Relaxed structures from a DFT study of these cases:
- the reaction Mg(hfac)* + F* + Hhfac(g) → Mg(hfac)2* + HF(g) at a top Mg atom (originally bonded to 5 F) on MgF2(110)
- the reaction Mg(hfac)2* → Mg vacancy + Mg(hfac)2(g) at a top Mg atom (originally bonded to 5 F) on MgF2(110)
- the reaction Mg* + 2 F* → Mg vacancy + MgF2(g) at a top Mg atom (originally bonded to 5 F) on MgF2(110)
- the reaction Mg* + 2 F* + 2 Hhfac(g) → Mg vacancy + Mg(hfac)2(g) + 2 HF(g) at a top Mg atom (originally bonded to 5 F) on MgF2(110)
- the vacancy left by removing a top Mg atom (originally bonded to 5 F) and 2 F on MgF2(110)
- the etch reaction MgF2(s) + 2 Hhfac(g) → Mg(hfac)2(g) + 2 HF(g) of bulk MgF2 (P42/mnm)
- a top Mg atom (originally bonded to 5 F) carrying 1 hfac (the surface has 1 F fewer) on MgF2(110)
- a top Mg atom (originally bonded to 5 F) carrying 2 hfac (the surface has 2 F fewer) on MgF2(110)

They can include metastable forms and reference structures, such as a clean host or a free molecule. Learned potentials proposed many of the starting structures, and made any amorphous part.

A slab (C10F106H2Mg48O4), relaxed in r2SCAN+rVV10 with the first 40 atoms held:
170
Lattice="13.0206 0 0 6.5103 12.1487 0 0 0 30" pbc="T T F"
F 0.002 -0.001 6
F 6.512 -0.001 6
F 6.512 3.036 6
F 13.023 3.036 6
F 6.512 6.074 6
F 13.022 6.073 6
F 6.512 9.111 6
F 13.022 9.111 6
Mg 6.51 1.518 7.135
Mg 13.02 1.518 7.135
Mg 6.51 4.555 7.135
Mg 13.02 4.555 7.135
Mg 6.51 7.592 7.135
Mg 13.02 7.592 7.135
Mg 6.51 10.629 7.135
Mg 13.02 10.629 7.135
F 2.028 1.517 7.167
F 4.482 1.518 7.162
F 8.538 1.517 7.167
F 10.992 1.518 7.162
F 4.481 4.555 7.162
F 8.538 4.554 7.167
F 10.992 4.554 7.162
F 15.048 4.555 7.167
F 4.481 7.592 7.163
F 8.538 7.591 7.167
F 10.992 7.591 7.162
F 15.048 7.592 7.167
F 8.538 10.629 7.167
F 10.992 10.629 7.162
F 15.048 10.629 7.167
F 17.503 10.629 7.162
Mg 3.255 -0.001 7.346
Mg 9.765 -0.001 7.346
Mg 3.255 3.036 7.346
Mg 9.765 3.036 7.346
Mg 3.255 6.074 7.346
Mg 9.765 6.073 7.346
Mg 9.765 9.11 7.346
Mg 16.275 9.111 7.346
F 6.516 0.003 8.533
F 6.514 3.035 8.543
F 6.514 6.07 8.542
F 13.017 6.068 8.539
F 6.514 9.114 8.548
F 13.022 9.111 8.542
F 0.002 0.005 8.554
F 13.017 3.037 8.558
F 3.247 0.006 9.261
F 9.76 0.009 9.26
F 3.247 3.044 9.272
F 9.758 3.036 9.268
F 9.763 6.062 9.261
F 16.262 6.059 9.274
F 9.752 9.112 9.254
F 16.275 9.104 9.258
F 5.229 1.505 10.532
F 7.806 1.52 10.546
Mg 9.763 1.522 10.546
F 11.717 1.521 10.535
Mg 6.5 3.042 10.504
Mg 13.013 3.031 10.542
Mg 9.762 4.55 10.547
F 11.719 4.548 10.54
F 5.219 4.562 10.541
F 7.806 4.558 10.541
Mg 6.502 6.088 10.509
Mg 13.013 6.083 10.497
F 5.214 7.605 10.509
F 7.81 7.596 10.522
Mg 9.762 7.589 10.523
F 11.714 7.602 10.49
F 14.312 7.597 10.531
Mg 6.507 9.113 10.535
Mg 13.017 9.112 10.521
F 7.799 10.629 10.545
Mg 9.758 10.627 10.532
F 11.718 10.625 10.499
F 14.324 10.623 10.505
Mg 16.28 10.626 10.52
F 18.233 10.632 10.52
Mg 13.023 12.132 10.488
Mg 19.527 12.147 10.538
F 1.285 1.523 10.578
Mg 3.258 1.514 10.561
Mg 3.247 4.561 10.616
F 14.296 4.551 10.575
Mg 16.276 7.588 10.552
F 3.307 3 11.811
F 9.779 3.038 11.841
F 3.287 6.127 11.842
F 9.783 6.074 11.814
F 9.767 9.097 11.799
F 16.284 9.133 11.81
F 9.742 12.111 11.81
F 16.302 12.14 11.805
F 12.951 0.001 12.534
F 6.55 3.061 12.507
F 6.532 6.131 12.486
F 12.909 6.136 12.463
F 6.485 9.114 12.528
F 12.993 9.131 12.507
F 13.052 12.076 12.457
F 12.885 3.002 12.594
F 14.974 4.504 13.426
F 4.525 1.46 13.645
Mg 6.487 1.467 13.704
F 4.512 4.569 13.74
Mg 9.771 6.076 13.725
Mg 9.743 9.113 13.708
Mg 16.265 9.093 13.725
Mg 16.285 12.137 13.711
Mg 3.235 0 13.75
F 1.989 1.514 13.812
F 8.499 1.48 13.762
Mg 3.262 3.046 13.785
Mg 9.715 3.029 13.777
Mg 6.482 4.629 13.793
Mg 13.045 4.628 13.758
Mg 16.21 6.034 13.836
F 14.997 7.619 13.834
Mg 13.024 1.505 13.932
F 8.515 4.574 13.861
F 4.459 7.589 13.946
F 8.525 7.584 13.911
F 10.977 7.604 13.924
Mg 13.001 7.635 13.898
Mg 6.505 10.626 13.942
F 8.516 10.616 13.872
F 10.988 10.615 13.887
Mg 13.006 10.632 13.926
F 15.04 10.635 13.922
F 17.498 10.626 13.942
F 10.979 1.533 14.012
F 10.991 4.525 13.981
Mg 6.478 7.604 13.952
F 6.484 0.074 15.01
F 6.51 6.042 15.05
F 12.997 6.075 14.992
F 0.054 0.01 15.082
O 6.512 3.049 15.101
F 6.521 9.117 15.092
F 13.009 9.127 15.078
O 13.323 3.211 15.261
O 15.678 5.377 15.685
O 3.733 2.712 15.753
F 9.824 12.133 16.026
F 8.976 2.685 16.092
C 6.597 2.781 16.342
C 13.348 3.491 16.507
C 4.302 2.036 16.612
F 11.74 1.741 16.729
C 15.062 5.344 16.754
C 7.973 3.091 16.951
C 3.466 0.84 17.113
C 5.615 2.207 17.118
F 8.129 4.403 17.106
F 15.839 7.554 17.121
C 14.093 4.421 17.21
C 12.284 2.775 17.369
F 2.246 1.192 17.488
F 11.284 3.641 17.654
C 15.473 6.441 17.767
F 4.033 0.129 18.074
H 5.877 1.772 18.07
F 8.197 2.486 18.11
H 13.819 4.525 18.251
F 12.776 2.336 18.533
F 3.507 6.011 18.484
F 14.499 6.762 18.626

A slab (C10F106H2Mg48O4), relaxed in r2SCAN+rVV10 with the first 40 atoms held:
170
Lattice="13.0206 0 0 6.5103 12.1487 0 0 0 30" pbc="T T F"
F 0.002 -0.001 6
F 6.512 -0.001 6
F 6.512 3.036 6
F 13.023 3.036 6
F 6.512 6.074 6
F 13.022 6.073 6
F 6.512 9.111 6
F 13.022 9.111 6
Mg 6.51 1.518 7.135
Mg 13.02 1.518 7.135
Mg 6.51 4.555 7.135
Mg 13.02 4.555 7.135
Mg 6.51 7.592 7.135
Mg 13.02 7.592 7.135
Mg 6.51 10.629 7.135
Mg 13.02 10.629 7.135
F 2.028 1.517 7.167
F 4.482 1.518 7.162
F 8.538 1.517 7.167
F 10.992 1.518 7.162
F 4.481 4.555 7.162
F 8.538 4.554 7.167
F 10.992 4.554 7.162
F 15.048 4.555 7.167
F 4.481 7.592 7.163
F 8.538 7.591 7.167
F 10.992 7.591 7.162
F 15.048 7.592 7.167
F 8.538 10.629 7.167
F 10.992 10.629 7.162
F 15.048 10.629 7.167
F 17.503 10.629 7.162
Mg 3.255 -0.001 7.346
Mg 9.765 -0.001 7.346
Mg 3.255 3.036 7.346
Mg 9.765 3.036 7.346
Mg 3.255 6.074 7.346
Mg 9.765 6.073 7.346
Mg 9.765 9.11 7.346
Mg 16.275 9.111 7.346
F 0.007 0.002 8.542
F 6.517 0.011 8.536
F 6.517 3.041 8.549
F 13.027 3.038 8.544
F 6.514 6.066 8.543
F 13.027 6.071 8.543
F 6.519 9.104 8.544
F 13.029 9.106 8.542
F 3.244 0.025 9.274
F 9.736 0.003 9.252
F 3.245 3.034 9.294
F 9.728 3.039 9.254
F 3.242 6.051 9.28
F 9.732 6.078 9.257
F 9.738 9.115 9.259
F 16.259 9.093 9.254
Mg 13.01 0.001 10.515
Mg 9.755 1.516 10.52
F 11.705 1.519 10.479
Mg 6.495 3.043 10.514
Mg 13.004 3.037 10.518
F 5.208 4.553 10.53
Mg 9.756 4.56 10.517
F 11.705 4.557 10.481
Mg 6.484 6.081 10.506
Mg 13.004 6.071 10.518
F 5.202 7.591 10.496
Mg 9.753 7.599 10.534
F 11.71 7.586 10.493
Mg 16.27 7.577 10.546
Mg 6.498 9.115 10.519
Mg 13.01 9.103 10.52
F 11.72 10.619 10.483
F 14.315 10.622 10.515
Mg 16.269 10.625 10.511
F 18.22 10.628 10.473
Mg 13.005 12.135 10.492
F 1.285 1.527 10.578
Mg 3.25 1.54 10.629
F 5.22 1.532 10.551
F 7.794 1.532 10.564
Mg 3.241 4.54 10.598
F 7.791 4.562 10.577
F 14.304 4.555 10.571
F 7.788 7.58 10.56
F 14.315 7.577 10.553
F 7.795 10.63 10.552
Mg 9.761 10.636 10.557
F 9.784 3.042 11.79
F 9.768 6.061 11.806
F 9.771 9.083 11.806
F 16.304 9.123 11.788
F 9.823 12.134 11.815
F 16.275 12.147 11.793
F 3.307 3.087 11.931
F 3.321 6.071 11.868
F 12.88 3.04 12.488
F 6.39 6.069 12.513
F 12.928 6.075 12.492
F 6.413 9.092 12.497
F 12.984 9.104 12.491
F 13.03 12.112 12.454
F 19.375 12.126 12.479
F 6.478 3.096 12.557
F 1.921 1.423 13.625
Mg 9.803 3.031 13.69
F 15.015 4.55 13.732
Mg 9.75 6.093 13.714
F 14.97 7.681 13.742
Mg 9.723 9.138 13.747
Mg 16.259 9.133 13.693
F 8.474 10.616 13.708
Mg 16.24 12.147 13.703
Mg 6.48 1.45 13.751
F 4.509 1.6 13.782
F 8.503 1.551 13.808
Mg 6.56 4.617 13.825
Mg 16.116 6.132 13.791
F 8.497 7.593 13.817
F 11.017 10.576 13.754
Mg 9.792 12.133 13.769
Mg 12.983 1.479 13.859
F 8.532 4.522 13.871
Mg 12.999 4.551 13.886
F 4.439 7.594 13.946
Mg 6.48 7.628 13.914
Mg 12.966 7.61 13.899
Mg 6.489 10.631 13.885
Mg 12.987 10.605 13.91
F 15.016 10.64 13.871
F 17.47 10.639 13.927
F 10.955 1.499 13.954
Mg 3.062 2.926 13.991
F 10.97 4.573 13.955
F 10.951 7.598 13.958
O 4.449 4.754 14.726
F 6.515 0.032 14.993
F 13.026 3.003 15.005
F 6.701 6.077 15.038
F 13.081 6.077 15.012
F 6.508 12.134 15.04
F 6.494 9.127 15.055
F 13.021 9.107 15.064
O 6.544 3 15.154
O 3.353 0.015 15.711
F 15.788 6.375 15.911
O 2.728 2.806 15.967
C 4.576 4.846 16.008
F 9.197 9.72 16.303
C 6.22 3.107 16.366
C 3.838 6.008 16.687
C 9.073 12.083 16.667
F 4.628 7.074 16.779
F 8.025 1.664 16.882
C 2.006 2.312 16.87
C 5.333 4.06 16.853
F 14.083 4.493 17.109
C 8.891 10.66 17.243
C 1.886 0.985 17.283
C 6.872 2.132 17.365
F 6.054 1.115 17.618
C 14.213 3.318 17.713
F 7.656 10.416 17.668
H 5.224 4.193 17.919
F 3.385 5.711 17.889
F 12.993 2.86 18.018
H 1.2 0.762 18.086
F 9.735 10.462 18.267
F 7.132 2.761 18.522
F 14.863 3.531 18.885

A slab (C10F106H2Mg48O4), relaxed in r2SCAN+rVV10 with the first 40 atoms held:
170
Lattice="13.0206 0 0 6.5103 12.1487 0 0 0 30" pbc="T T F"
F 0.002 -0.001 6
F 6.512 -0.001 6
F 6.512 3.036 6
F 13.023 3.036 6
F 6.512 6.074 6
F 13.022 6.073 6
F 6.512 9.111 6
F 13.022 9.111 6
Mg 6.51 1.518 7.135
Mg 13.02 1.518 7.135
Mg 6.51 4.555 7.135
Mg 13.02 4.555 7.135
Mg 6.51 7.592 7.135
Mg 13.02 7.592 7.135
Mg 6.51 10.629 7.135
Mg 13.02 10.629 7.135
F 2.028 1.517 7.167
F 4.482 1.518 7.162
F 8.538 1.517 7.167
F 10.992 1.518 7.162
F 4.481 4.555 7.162
F 8.538 4.554 7.167
F 10.992 4.554 7.162
F 15.048 4.555 7.167
F 4.481 7.592 7.163
F 8.538 7.591 7.167
F 10.992 7.591 7.162
F 15.048 7.592 7.167
F 8.538 10.629 7.167
F 10.992 10.629 7.162
F 15.048 10.629 7.167
F 17.503 10.629 7.162
Mg 3.255 -0.001 7.346
Mg 9.765 -0.001 7.346
Mg 3.255 3.036 7.346
Mg 9.765 3.036 7.346
Mg 3.255 6.074 7.346
Mg 9.765 6.073 7.346
Mg 9.765 9.11 7.346
Mg 16.275 9.111 7.346
F 0.007 0.005 8.54
F 6.517 0.016 8.532
F 6.517 3.039 8.549
F 13.027 3.037 8.544
F 6.516 6.06 8.534
F 13.028 6.069 8.544
F 6.519 9.106 8.54
F 13.028 9.105 8.541
F 3.248 0.028 9.276
F 9.73 0.006 9.251
F 3.255 3.037 9.298
F 9.717 3.04 9.255
F 3.248 6.05 9.291
F 9.725 6.074 9.256
F 9.739 9.119 9.258
F 16.256 9.083 9.257
Mg 13.009 0.005 10.513
Mg 9.753 1.516 10.517
F 11.7 1.522 10.476
Mg 6.493 3.04 10.507
Mg 13.003 3.038 10.519
F 5.22 4.551 10.548
Mg 9.754 4.561 10.518
F 11.7 4.553 10.474
Mg 6.486 6.094 10.48
Mg 13.004 6.067 10.521
F 5.203 7.597 10.487
F 7.792 7.59 10.535
Mg 9.754 7.6 10.529
F 11.708 7.581 10.485
Mg 6.496 9.123 10.515
Mg 13.01 9.096 10.52
F 7.796 10.638 10.546
F 11.718 10.616 10.47
F 14.313 10.618 10.503
Mg 16.268 10.622 10.506
F 18.219 10.637 10.464
Mg 13.004 12.124 10.477
F 1.284 1.529 10.576
Mg 3.249 1.538 10.629
F 5.225 1.529 10.566
F 7.787 1.532 10.577
Mg 3.244 4.545 10.616
F 7.786 4.557 10.589
F 14.305 4.551 10.577
F 14.314 7.572 10.561
Mg 16.27 7.567 10.584
Mg 9.76 10.637 10.559
F 9.743 0.005 11.794
F 9.77 3.039 11.791
F 9.757 6.063 11.806
F 9.771 9.082 11.804
F 16.314 9.142 11.785
F 9.832 12.133 11.824
F 3.325 3.075 11.928
F 3.348 6.047 11.905
F 13.031 12.078 12.438
F 12.868 3.042 12.488
F 6.427 6.121 12.468
F 12.894 6.061 12.489
F 6.432 9.109 12.49
F 12.954 9.11 12.487
F 19.364 12.131 12.475
F 6.475 3.079 12.601
F 1.915 1.434 13.587
F 14.961 7.665 13.613
Mg 6.456 1.395 13.694
Mg 9.804 3.037 13.686
F 15.012 4.554 13.736
Mg 6.547 4.682 13.728
Mg 9.758 6.099 13.715
Mg 9.726 9.138 13.742
Mg 16.244 9.111 13.695
F 8.463 10.603 13.698
Mg 16.223 12.14 13.704
F 4.517 1.58 13.821
F 8.498 7.59 13.84
F 11.01 10.588 13.778
Mg 9.756 12.131 13.789
F 10.933 1.492 13.936
Mg 12.978 1.488 13.855
F 8.468 1.58 13.861
F 8.51 4.523 13.864
Mg 13.003 4.552 13.891
Mg 16.143 6.125 13.888
F 4.473 7.609 13.871
Mg 12.986 7.596 13.891
Mg 6.478 7.653 13.909
Mg 6.474 10.637 13.881
Mg 12.981 10.585 13.921
F 15.004 10.634 13.866
F 17.454 10.636 13.928
Mg 3.069 2.941 13.967
F 10.956 4.574 13.957
F 10.956 7.605 13.951
O 4.526 4.498 14.676
F 6.534 0.04 14.987
F 12.987 3.006 15.011
F 6.648 6.066 15.01
F 13.063 6.073 15.017
F 19.527 12.143 15.032
F 6.481 9.139 15.059
F 13.04 9.089 15.063
F 6.624 3.077 15.227
O 9.767 12.083 15.728
O 15.941 6.654 15.821
O 2.68 2.714 15.907
C 4.791 4.428 15.96
C 5.795 3.339 16.368
F 9.09 9.675 16.398
F 5.267 2.183 16.684
C 8.996 12.043 16.704
C 2.005 2.285 16.869
C 3.446 6.272 16.863
C 4.339 5.177 17
F 14.25 4.531 17.119
C 1.859 0.973 17.322
F 6.632 3.715 17.313
C 8.789 10.637 17.311
C 14.332 3.354 17.738
F 7.543 10.426 17.727
F 15.276 8.026 17.925
H 4.715 4.954 17.989
F 13.103 2.992 18.121
C 16.194 7.098 18.139
H 1.209 0.789 18.165
F 9.615 10.451 18.352
F 4.317 7.701 18.516
F 2.043 3.541 18.864
F 15.797 6.31 19.144
